Relaxed structures: amorphous SiO2/HfO2 with an oxide layer of 75% Zr and 25% Cs

Each slab has the added oxide between SiO2 below and HfO2 above. Learned potentials melted, quenched and relaxed it. DFT then relaxed only its middle, for up to 12 steps.

A slab (Cs2Hf24O109Si24Zr6), relaxed in r2SCAN:
165
Lattice="10.5 0 0 0 10.5 0 0 0 30" pbc="T T F"
O 2.688 8.373 5.48
O 5.634 8.903 5.519
O 8.114 7.74 5.577
O 8.917 5.226 5.812
O 0.233 7.231 5.801
O 9.83 2.774 6.024
O 2.514 5.866 6.149
O 7.098 3.295 6.228
Si 9.237 6.753 6.239
Si 4.132 8.754 6.181
O 1.936 1.716 6.3
Si 1.753 7.309 6.327
Si 7.04 8.724 6.323
O 4.581 2.198 6.489
Si 8.638 3.799 6.525
O 4.945 4.82 6.47
O 7.721 10.191 6.543
O 3.812 10.216 6.789
O 10.269 0.332 6.896
Si 0.407 1.832 6.851
Si 5.612 3.394 6.893
Si 3.354 1.25 7.001
Si 3.883 5.871 7.045
O 4.424 7.41 7.069
Si 8.854 0.055 7.655
O 6.888 8.104 7.845
O 9.16 6.843 7.862
O 1.863 7.658 7.946
O 8.757 3.938 8.152
O 0.353 2.418 8.39
O 8.46 1.379 8.505
O 5.71 3.415 8.498
O 3.043 1.366 8.569
O 3.432 5.638 8.6
Si 8.254 7.881 8.717
O 9.001 9.326 8.7
Si 9.342 2.672 8.983
Si 2.546 6.866 9.224
O 6.111 5.984 9.618
Si 5.89 4.375 9.814
Si 3.476 0.972 10.086
O 1.31 6.396 10.2
O 3.503 7.649 10.172
O 4.093 10.011 10.229
O 8.005 7.616 10.26
O 7.255 3.835 10.528
O 9.457 2.514 10.565
O 9.51 5.277 10.713
O 4.596 1.891 10.813
O 1.319 3.875 10.758
O 2.085 1.251 10.906
Si 6.652 6.941 10.85
O 4.755 4.364 10.992
Si 0.592 5.286 11.136
Si 4.144 8.701 11.222
O 5.683 8.091 11.379
Si 8.194 4.74 11.503
Si 1.702 2.615 11.699
Si 4.51 3.065 11.93
O 7.257 5.961 12.016
Si 9.418 2.364 12.169
Cs 0.459 9.107 12.175
O 8.627 1.08 12.648
O 0.458 2.242 12.65
O 2.994 3.084 12.567
O 3.422 8.821 12.597
O 8.759 3.781 12.703
O 0.62 5.495 12.742
O 5.422 2.87 13.226
Cs 3.201 6.32 14.127
O 5.993 0.06 14.168
Zr 8.035 0.446 14.434
O 8.115 8.952 14.397
Zr 10.218 5.093 14.607
O 5.964 6.686 14.609
Zr 4.75 1.556 14.672
O 3.039 0.69 14.785
O 10.247 7.124 14.992
O 10.181 3.168 15.128
O 8.267 5.24 15.097
Zr 6.048 8.679 15.142
O 9.854 0.044 15.421
Si 6.991 5.996 15.65
O 7.91 1.786 15.92
O 4.249 8.848 15.923
Zr 9.51 8.561 15.999
O 1.24 5.057 16.065
Hf 2.647 10.015 16.347
O 7.425 7.428 16.415
O 5.273 1.779 16.507
Hf 9.974 1.836 16.497
O 6.941 9.841 16.686
O 6.204 5.099 16.78
O 1.199 8.663 16.755
O 1.35 1.135 16.894
Hf 6.812 1.307 17.733
Hf 1.516 4.809 17.912
O 9.158 8.618 18.098
O 8.945 1.074 18.205
O 0.118 3.199 18.247
O 3.353 10.347 18.211
Si 6.697 4.852 18.321
O 2.759 6.494 18.274
Zr 7.053 8.414 18.335
O 2.785 3.192 18.392
O 7.456 3.399 18.411
O 0.212 6.194 18.669
O 7.487 6.243 18.708
Hf 1.322 8.075 18.796
Hf 1.599 1.447 18.873
O 0.869 10.054 18.997
O 6.454 10.213 19.052
O 5.317 1.74 19.263
O 5.342 4.843 19.286
O 5.223 8.086 19.262
Hf 9.127 2.837 19.798
Hf 3.998 6.594 19.839
Hf 4.559 10.256 19.762
Hf 4.121 3.187 19.882
Hf 9.18 6.667 19.911
Hf 9.541 10.133 19.864
O 0.143 1.507 20.251
O 0.018 8.199 20.306
O 2.831 8.253 20.278
O 7.99 8.377 20.315
O 3.052 1.347 20.364
O 8.625 4.753 20.409
O 2.93 4.869 20.403
O 8.078 1.278 20.454
O 4.096 3.082 21.998
O 9.347 3.074 22.001
O 4.102 6.574 21.998
O 9.35 6.577 21.998
O 4.1 10.072 22.001
O 9.35 10.074 22
O 1.571 3.075 22.196
O 6.821 3.075 22.195
O 1.577 6.577 22.19
O 6.826 6.577 22.198
O 1.574 10.076 22.196
O 6.824 10.074 22.192
Hf 2.687 1.326 22.485
Hf 7.938 1.326 22.484
Hf 2.689 4.826 22.482
Hf 7.938 4.826 22.484
Hf 2.693 8.326 22.484
Hf 7.942 8.326 22.485
Hf 0.101 3.074 23.584
Hf 5.35 3.076 23.582
Hf 0.107 6.575 23.58
Hf 5.355 6.575 23.584
Hf 0.105 10.073 23.584
Hf 5.358 10.074 23.582
O 1.25 1.324 24.011
O 4.061 1.331 23.953
O 6.501 1.324 24.007
O 9.31 1.326 23.957
O 1.251 4.826 24.006
O 4.058 4.829 23.959
O 6.5 4.824 24.009
O 9.31 4.828 23.955
O 1.257 8.324 24.007
O 4.066 8.325 23.958
O 6.507 8.327 24.01
O 9.316 8.327 23.958

A slab (Cs2Hf24O109Si24Zr6), relaxed in r2SCAN:
165
Lattice="10.5 0 0 0 10.5 0 0 0 30" pbc="T T F"
O 8.064 9.692 5.385
O 6.904 7.275 5.627
O 8.141 2.042 5.827
O 1.685 6.778 5.896
O 9.667 7.594 5.901
O 1.143 9.414 5.89
O 4.306 6.373 6.023
Si 8.178 8.204 6.09
O 1.596 1.596 6.204
O 2.412 4.269 6.264
Si 8.206 0.493 6.38
Si 0.683 7.931 6.424
O 10.346 3.455 6.579
Si 2.838 5.842 6.55
Si 5.647 7.048 6.679
Si 0.858 0.258 6.772
Si 1.409 3.101 6.837
O 9.749 0.4 6.894
Si 8.802 3.103 6.903
O 8.108 4.556 7.078
O 5.395 8.51 7.408
O 6.993 0.261 7.475
O 7.948 8.412 7.711
O 6.148 6.028 7.827
O 2.857 6.079 8.144
O 0.767 7.976 8.055
Si 6.639 9.309 8.143
O 8.52 2.298 8.3
O 1.36 10.481 8.295
O 1.627 2.932 8.424
Si 7.375 5.182 8.395
Si 0.899 9.18 9.145
O 6.852 3.969 9.329
O 8.276 6.096 9.393
Si 2.916 5.231 9.585
Si 8.125 2.946 9.69
O 7.045 9.483 9.736
Si 0.828 3.417 9.848
O 3.643 3.747 9.862
O 9.901 9.427 9.85
O 1.329 4.973 9.966
O 9.697 3.406 10.114
O 1.998 9.038 10.31
O 7.366 1.836 10.528
O 3.52 0.79 10.616
O 3.507 6.331 10.59
O 6.096 6.905 10.618
Si 8.451 9.358 10.625
Si 7.647 6.523 10.849
Si 3.272 2.426 10.868
O 1.63 2.55 10.97
O 8.426 7.871 11.334
Si 3.076 9.83 11.298
Si 4.687 7.106 11.405
O 4.285 8.703 11.416
O 7.825 5.272 11.857
O 8.388 10.47 11.851
Si 7.594 1.4 12.058
O 4.145 2.747 12.189
Cs 0.936 7.013 12.365
O 8.269 2.743 12.681
O 2.394 10.024 12.738
O 6.218 1.128 12.845
O 4.846 6.374 12.815
Si 8.4 4.328 13.067
Si 4.973 2.052 13.427
O 9.936 4.683 13.377
O 4.049 1.061 14.249
O 5.62 3.29 14.27
O 0.49 1.197 14.476
O 7.702 4.83 14.486
Hf 4.767 5.302 14.525
Hf 2.243 0.184 14.676
O 3.078 4.425 14.749
O 9.371 7.318 14.812
O 1.268 8.82 15.149
Cs 6.794 9.203 15.202
Zr 9.682 5.287 15.341
O 4.299 7.118 15.307
O 8.655 2.562 15.385
Si 10.211 2.119 15.553
O 0.486 3.602 15.712
Si 0.01 7.96 15.75
O 0.889 6.547 16.038
O 2.538 1.717 16.206
Zr 6.898 3.298 16.15
O 3.469 9.714 16.183
O 5.651 4.942 16.34
Zr 2.8 7.582 16.374
O 5.963 1.603 16.458
Zr 2.386 3.763 16.53
O 10.24 1.37 16.964
Zr 4.185 1.009 17.133
O 9.903 8.655 17.052
O 9.079 4.983 17.209
O 3.194 5.511 17.204
O 3.83 3.074 17.987
O 6.535 3.672 18.313
Hf 4.836 4.942 18.311
O 3.03 7.746 18.362
O 1.137 3.457 18.537
O 6.282 9.828 18.474
O 5.743 6.822 18.737
O 1.12 10.335 18.823
O 3.836 10.462 18.808
Hf 10.436 1.563 18.874
O 0.478 6.815 18.885
Hf 10.098 4.933 18.957
Hf 10.19 8.809 19.031
Hf 4.728 8.645 19.115
O 9.09 0.154 19.376
O 9.153 3.028 19.437
O 3.389 5.191 19.899
O 8.434 8.267 19.857
O 8.521 5.374 20.071
Hf 7.297 10.208 20.097
Zr 7.315 3.416 20.159
Hf 2.11 6.904 20.183
Hf 2.463 0.028 20.338
Hf 2.396 3.402 20.263
Hf 7.134 6.776 20.267
O 6.574 1.562 20.585
O 3.432 1.782 20.551
O 3.401 8.605 20.644
O 0.924 1.675 20.698
O 0.914 5.049 20.71
O 6.041 5.002 20.687
O 0.831 8.566 20.731
O 6.047 8.593 20.753
O 2.035 3.348 22.361
O 7.291 3.345 22.369
O 2.04 6.844 22.36
O 7.29 6.838 22.365
O 2.035 10.341 22.36
O 7.285 10.348 22.367
O 4.761 3.344 22.554
O 10.011 3.348 22.565
O 4.763 6.844 22.562
O 10.012 6.848 22.557
O 4.759 10.347 22.562
O 10.005 10.345 22.552
Hf 0.621 1.594 22.841
Hf 0.626 5.098 22.846
Hf 5.878 5.093 22.849
Hf 0.625 8.598 22.842
Hf 5.873 8.596 22.849
Hf 5.876 1.597 22.852
Hf 3.288 3.344 23.945
Hf 3.287 6.843 23.948
Hf 3.284 10.344 23.947
Hf 8.539 10.344 23.949
Hf 8.539 3.345 23.955
Hf 8.541 6.845 23.95
O 1.988 1.594 24.313
O 7.241 1.599 24.328
O 1.99 5.1 24.323
O 7.242 5.094 24.327
O 1.992 8.596 24.317
O 7.244 8.594 24.319
O 4.43 1.599 24.373
O 9.683 1.59 24.369
O 4.432 5.09 24.368
O 9.685 5.1 24.373
O 4.433 8.594 24.373
O 9.686 8.597 24.37

A slab (Cs2Hf24O109Si24Zr6), relaxed in r2SCAN:
165
Lattice="10.5 0 0 0 10.5 0 0 0 30" pbc="T T F"
O 3.106 8.949 5.482
O 0.48 10.253 5.511
O 5.95 8.423 5.634
O 4.925 0.256 5.963
O 8.492 9.428 6.07
O 8.967 1.576 6.212
Si 4.584 9.181 6.16
Si 1.683 9.349 6.205
O 7.892 6.78 6.309
Si 9.61 0.079 6.39
Si 7.364 8.308 6.478
O 0.907 7.991 6.599
O 6.48 2.259 6.726
O 8.209 4.13 6.902
O 10.202 5.732 7.021
Si 8.014 2.541 7.134
Si 5.309 1.259 7.167
Si 8.597 5.654 7.253
O 3.987 2.076 7.536
O 2.145 10.183 7.517
Si 0.682 6.831 7.677
O 4.511 8.769 7.754
O 10.131 0.107 7.947
O 2.105 6.207 8.049
O 7.072 8.589 8.061
O 5.833 0.377 8.43
Si 1.116 0.447 8.511
O 1.533 2.036 8.496
O 8.243 2.182 8.706
Si 3.064 2.583 8.734
Si 5.747 9.278 8.7
O 3.358 4.165 8.801
O 8.265 6.064 8.802
O 0.012 7.313 9.082
Si 2.675 5.5 9.369
Si 9.181 6.848 9.921
O 1.419 10.447 9.984
O 3.677 6.572 10.087
O 3.389 1.798 10.164
Si 7.95 1.976 10.239
O 5.772 9.24 10.313
O 8.751 8.293 10.51
O 6.641 1.135 10.577
O 1.637 5.025 10.587
Si 2.224 0.968 10.97
O 7.906 3.38 11.112
O 9.073 1.351 11.269
O 9.168 5.892 11.262
Si 6.342 10.292 11.438
O 1.141 1.999 11.544
Si 3.554 7.222 11.632
O 2.118 8.015 11.729
Si 9.046 8.907 11.99
Cs 6.16 5.325 12.117
O 2.622 0.008 12.191
Si 1.801 5.156 12.231
O 4.809 7.901 12.227
O 0.019 9.556 12.212
O 7.681 9.758 12.221
Si 8.608 2.525 12.359
O 3.241 5.815 12.479
Si 1.601 9.273 12.609
O 5.483 0.399 12.684
O 0.58 5.953 12.89
Si 9.488 6.165 12.887
Si 0.885 2.505 13.046
O 9.892 3.153 13.065
O 1.973 3.739 13.081
O 9.003 7.707 13.094
O 7.449 2.137 13.394
O 4.848 2.859 13.551
Si 5.894 1.663 13.67
O 8.784 5.391 14.12
O 1.762 9.182 14.21
O 1.032 1.506 14.257
Cs 5.883 8.607 14.571
Zr 3.607 3.998 14.829
O 5.115 5.296 14.921
O 2.234 5.44 14.957
O 5.976 1.062 15.193
Zr 1.796 0.152 15.571
O 3.271 2.027 15.809
Hf 8.619 5.326 16.2
O 7.329 6.775 16.331
O 3.588 9.99 16.487
Zr 4.776 1.149 16.733
Zr 5.507 5.963 16.722
O 0.43 9.995 16.737
O 7.116 4.195 16.756
O 0.094 5.045 16.827
Zr 2.012 5.983 16.774
O 3.787 7.196 16.799
O 3.614 4.502 16.897
O 1.66 7.71 18.128
Hf 3.629 8.735 18.195
O 5.216 2.489 18.287
O 5.645 7.778 18.391
O 5.444 10.342 18.379
O 1.919 2.642 18.535
O 8.955 2.736 18.513
O 8.754 5.25 18.542
O 8.915 7.963 18.519
Hf 0.129 9.251 18.64
O 8.8 10.443 18.578
O 5.433 5.108 18.656
O 1.96 5.169 18.73
Hf 7.21 3.843 18.837
O 2.104 10.164 18.752
Zr 0.171 3.842 18.856
Hf 3.61 3.832 18.931
Hf 7.228 9.069 18.947
O 3.625 7.637 19.982
Hf 5.334 1.129 20.095
Hf 1.97 1.166 20.082
Hf 8.927 1.299 20.053
Hf 5.431 6.538 20.134
Hf 1.862 6.628 20.137
Hf 8.942 6.578 20.077
O 7.078 2.332 20.182
O 0.179 2.392 20.317
O 3.698 2.388 20.344
O 0.2 7.716 20.266
O 7.184 7.665 20.408
O 0.138 10.398 20.433
O 0.109 5.144 20.492
O 7.157 5.111 20.532
O 7.091 10.327 20.538
O 3.718 5.139 20.562
O 3.763 10.397 20.606
O 1.917 1.028 22.2
O 5.418 1.028 22.204
O 8.918 1.029 22.204
O 1.919 6.28 22.209
O 5.418 6.276 22.207
O 8.921 6.28 22.206
O 5.42 3.749 22.4
O 1.921 3.752 22.399
O 8.921 3.753 22.404
O 1.921 9.001 22.402
O 5.421 8.999 22.398
O 8.919 9.001 22.4
Hf 0.171 4.868 22.691
Hf 3.671 4.866 22.689
Hf 7.171 4.865 22.689
Hf 0.169 10.116 22.685
Hf 3.672 10.114 22.684
Hf 7.171 10.116 22.687
Hf 1.92 2.277 23.786
Hf 5.42 2.277 23.79
Hf 8.92 2.277 23.79
Hf 1.919 7.53 23.794
Hf 5.42 7.528 23.79
Hf 8.919 7.529 23.791
O 0.17 0.982 24.157
O 3.67 0.982 24.155
O 7.171 0.982 24.161
O 0.173 3.423 24.214
O 3.67 3.423 24.214
O 7.169 3.423 24.216
O 0.169 6.234 24.165
O 3.671 6.232 24.162
O 7.17 6.233 24.16
O 0.169 8.676 24.213
O 3.671 8.675 24.215
O 7.168 8.674 24.215

A slab (Cs2Hf24O109Si24Zr6), relaxed in r2SCAN:
165
Lattice="10.5 0 0 0 10.5 0 0 0 30" pbc="T T F"
O 5.563 3.87 5.436
O 8.309 4.967 5.45
O 2.836 3.386 5.67
O 0.028 6.51 5.71
O 0.514 9.245 5.826
O 0.252 3.848 5.934
O 1.137 1.319 6.128
Si 7.028 4.199 6.138
Si 9.777 5.136 6.172
O 6.629 0.207 6.331
O 9.182 0.542 6.349
O 7.637 2.713 6.346
Si 4.324 3.213 6.312
O 4.456 1.588 6.441
Si 1.472 2.885 6.407
Si 0.607 7.782 6.54
O 4.326 9.26 6.49
Si 0.201 0.11 6.661
Si 7.81 1.194 6.846
Si 5.103 0.162 6.883
O 2.194 7.564 6.858
O 6.644 5.121 7.433
Si 3.623 8.075 7.429
O 4.559 6.758 7.642
O 4.365 4.037 7.735
O 9.522 5.233 7.759
O 10.154 7.907 7.863
O 1.792 2.909 7.998
Si 5.218 5.362 8.201
O 0.399 10.289 8.282
O 7.838 1.337 8.448
O 5.194 0.178 8.49
O 3.38 8.829 8.854
Si 10.381 8.952 9.095
Si 9.377 4.745 9.281
O 8.098 3.781 9.499
Si 1.674 3.408 9.557
Si 4.586 9.638 9.576
O 0.151 3.877 9.7
O 5.558 5.691 9.74
Si 7.816 2.216 9.78
O 2.701 4.617 9.917
O 9.084 9.572 9.861
O 5.635 8.465 9.986
O 9.375 6.02 10.274
O 0.528 8.073 10.333
O 6.438 2.022 10.599
Si 5.192 7.033 10.633
O 8.972 1.605 10.737
O 3.557 6.973 10.734
O 1.871 2.377 10.803
O 4.026 10.429 10.846
Si 9.467 0.107 11.043
Si 2.813 5.615 11.217
Si 10.47 6.787 11.189
O 0.556 0.242 11.28
O 1.28 5.957 11.63
Si 1.269 1.504 12.035
O 5.845 6.894 12.068
Si 6.258 2.251 12.201
Si 3.961 0.331 12.399
O 8.957 9.975 12.429
O 6.394 3.798 12.523
O 3.626 5.082 12.504
O 9.73 7.035 12.635
O 4.839 1.653 12.661
O 2.477 0.775 12.835
O 7.344 1.397 13.049
O 0.373 2.126 13.236
Zr 5.502 5.362 13.31
O 4.354 9.599 13.352
Si 8.075 0.086 13.617
Si 9.155 6.087 13.844
O 9.783 4.611 13.874
O 7.533 5.896 13.944
O 7.176 9.385 14.137
Cs 0.923 9.216 14.374
O 9.01 0.578 14.874
Zr 9.874 2.897 14.875
Zr 5.394 9.078 14.941
O 4.975 4.389 15.04
O 5.508 7.08 15.006
O 9.327 6.873 15.278
O 7.749 2.808 15.468
Cs 2.392 5.911 15.653
Zr 7.36 6.682 15.888
O 5.967 0.517 16.066
O 0.575 3.816 16.211
O 3.796 9.468 16.195
Hf 6.06 3.484 16.323
Hf 8.028 1.008 16.661
O 7.046 8.467 16.793
O 9.737 1.957 16.99
O 7.033 5.068 17.005
Hf 4.324 0.505 17.233
O 4.163 2.56 17.243
O 6.893 2.256 17.878
Hf 0.227 3.416 18.149
O 8.394 10.4 18.418
O 1.962 4.689 18.612
O 2.423 7.279 18.593
O 2.764 10.256 18.562
O 9.229 4.767 18.716
Hf 7.162 8.755 18.746
O 5.419 10.134 18.72
Hf 3.494 3.441 18.988
O 5.431 4.325 18.966
O 1.68 2.222 19.057
O 5.578 7.417 19.083
Hf 7.582 3.578 19.213
Zr 3.761 8.456 19.221
O 8.294 7.402 19.423
O 9.354 2.428 19.524
Hf 2.139 0.658 20.214
O 3.959 1.888 20.198
Zr 8.94 0.678 20.271
Hf 1.95 6.074 20.254
Hf 5.343 5.838 20.352
Hf 9.351 6.037 20.391
Hf 5.592 0.758 20.459
O 7.093 2.042 20.533
O 0.375 7.236 20.457
O 0.287 10.408 20.652
O 3.673 4.617 20.759
O 7.287 4.954 20.767
O 3.721 7.13 20.777
O 7.212 9.863 20.75
O 0.373 4.672 20.858
O 3.787 9.893 20.859
O 2.018 0.606 22.46
O 5.523 0.604 22.459
O 9.021 0.608 22.46
O 2.027 5.856 22.473
O 5.526 5.856 22.473
O 9.029 5.861 22.479
O 2.022 3.33 22.664
O 5.525 3.329 22.662
O 9.024 3.333 22.668
O 2.027 8.577 22.657
O 5.525 8.575 22.657
O 9.026 8.579 22.665
Hf 0.277 9.695 22.941
Hf 3.776 9.693 22.939
Hf 7.274 9.692 22.943
Hf 0.275 4.447 22.961
Hf 3.774 4.445 22.953
Hf 7.274 4.447 22.958
Hf 2.021 1.855 24.048
Hf 5.523 1.855 24.046
Hf 9.022 1.855 24.049
Hf 2.028 7.11 24.055
Hf 5.525 7.108 24.056
Hf 9.028 7.112 24.061
O 0.27 0.56 24.416
O 3.773 0.562 24.411
O 7.271 0.56 24.416
O 0.283 5.814 24.436
O 3.778 5.813 24.428
O 7.276 5.813 24.433
O 0.272 3.001 24.482
O 3.772 3.002 24.477
O 7.271 3.002 24.48
O 0.28 8.258 24.475
O 3.776 8.258 24.476
O 7.274 8.256 24.477

A slab (Cs2Hf24O109Si24Zr6), relaxed in r2SCAN:
165
Lattice="10.5 0 0 0 10.5 0 0 0 30" pbc="T T F"
O 8.124 0.929 5.489
O 7.974 6.078 5.633
O 9.106 3.44 5.689
O 7.489 8.835 5.706
O 5.513 0.102 5.802
O 0.269 1.223 5.761
Si 9.298 1.867 6.127
Si 7.098 10.354 6.151
O 2.879 0.58 6.301
O 4.642 2.486 6.394
Si 8.251 4.642 6.411
O 5.643 7.14 6.426
Si 7.268 7.373 6.386
O 6.774 4.021 6.611
O 4.247 4.987 6.648
O 1.047 9.253 6.566
Si 1.318 0.357 6.681
Si 4.408 0.924 6.685
O 2.831 7.26 6.745
Si 5.257 3.793 7.08
Si 4.265 6.544 7.068
Si 1.547 7.996 7.472
O 9.171 1.807 7.747
O 7.22 0.104 7.763
O 9.016 5.047 7.801
O 0.276 7.023 7.754
O 8.074 7.434 7.82
O 1.049 0.831 8.218
O 4.71 0.629 8.275
Si 9.333 6.546 8.375
O 5.75 8.758 8.579
O 5.366 3.629 8.693
O 4.401 6.579 8.69
Si 6.03 10.327 8.816
Si 10.263 1.562 8.899
O 2.059 8.61 8.879
O 2.837 3.448 9.253
O 0.211 3.065 9.386
Si 5.12 7.675 9.626
Si 4.307 3.632 9.946
O 9.524 6.621 9.961
O 9.738 0.697 10.163
O 6.419 0.134 10.337
Si 1.54 3.416 10.258
Si 2.436 8.653 10.413
O 6.135 6.921 10.644
O 3.999 8.366 10.557
O 4.43 5.006 10.742
O 2.199 10.14 10.931
O 1.421 7.595 11.084
O 4.404 2.548 11.155
O 1.41 4.74 11.175
Si 10.317 7.344 11.195
O 1.636 2.185 11.269
Cs 8.297 3.526 11.261
O 9.652 8.798 11.364
Si 9.643 10.391 11.592
Si 5.383 5.898 11.698
Si 6.608 0.035 11.975
Si 1.878 0.792 11.985
O 8.218 0.249 12.231
O 10.194 6.276 12.392
O 0.39 0.36 12.572
O 6.001 1.386 12.626
O 6.334 5.003 12.597
Si 4.503 1.984 12.702
Si 0.961 5.259 12.69
O 4.393 6.693 12.658
O 5.83 9.356 12.683
O 3.181 1.003 12.934
O 0.437 4.007 13.531
O 2.049 6.126 13.511
O 4.577 2.911 14.03
Si 3.547 6.493 14.015
O 7.904 3.528 14.256
Zr 6.147 4.338 14.583
O 7.524 8.738 14.592
Zr 5.536 9.126 14.745
O 3.897 7.869 14.8
Zr 9.573 4.203 15.041
O 4.077 5.347 15.033
O 9.317 6.087 15.286
O 4.937 0.346 15.416
O 6.488 5.988 15.631
Cs 0.091 0.319 15.88
Hf 7.979 7.417 15.894
Hf 4.389 2.079 16.181
O 2.572 2.617 16.509
O 5.841 3.438 16.467
O 9.691 3.131 16.618
O 5.986 8.264 16.706
Hf 4.696 6.411 16.825
O 9.221 8.348 17.047
O 3.237 7.562 17.368
O 4.005 4.804 18.235
O 4.476 2.143 18.253
O 0.718 1.897 18.425
O 7.682 2.187 18.465
Zr 2.416 3.184 18.467
O 0.8 4.49 18.518
O 7.877 4.69 18.462
O 5.786 6.505 18.528
O 4.3 10.013 18.523
Zr 9.529 3.213 18.637
O 7.691 10.003 18.595
Hf 6.139 3.447 18.674
O 0.782 9.578 18.712
Hf 5.981 8.675 18.835
Zr 2.71 8.685 18.925
Hf 9.32 8.705 18.97
O 9.814 6.866 19.582
O 2.217 6.978 19.847
O 7.574 7.801 19.781
Hf 4.19 5.944 20.02
O 4.449 7.92 19.976
Hf 0.781 0.695 20.067
Hf 4.332 0.84 20.085
Hf 7.702 0.86 20.092
O 2.578 1.905 20.071
Hf 0.808 5.648 20.143
Hf 7.885 5.872 20.06
O 9.514 1.877 20.231
O 5.978 2.091 20.274
O 6.009 4.79 20.456
O 2.605 4.571 20.554
O 9.486 4.568 20.578
O 9.512 9.931 20.607
O 2.56 9.971 20.607
O 6.011 10.013 20.567
O 0.776 0.593 22.233
O 4.276 0.6 22.229
O 7.776 0.6 22.231
O 0.779 5.843 22.236
O 4.276 5.851 22.234
O 7.775 5.853 22.237
O 0.778 3.317 22.427
O 4.277 3.325 22.43
O 7.78 3.326 22.425
O 0.776 8.567 22.418
O 4.277 8.574 22.432
O 7.775 8.574 22.43
Hf 2.526 4.439 22.719
Hf 6.028 4.443 22.715
Hf 9.53 4.441 22.718
Hf 2.525 9.687 22.711
Hf 6.026 9.691 22.717
Hf 9.527 9.69 22.712
Hf 0.776 1.85 23.818
Hf 4.275 1.852 23.815
Hf 7.777 1.856 23.814
Hf 0.776 7.104 23.816
Hf 4.276 7.102 23.82
Hf 7.776 7.106 23.821
O 2.525 0.557 24.183
O 6.023 0.562 24.186
O 9.525 0.56 24.185
O 2.524 2.999 24.247
O 6.029 3.003 24.239
O 9.527 3.002 24.244
O 2.529 5.81 24.191
O 6.024 5.812 24.189
O 9.527 5.812 24.189
O 2.521 8.252 24.242
O 6.027 8.254 24.248
O 9.53 8.254 24.241
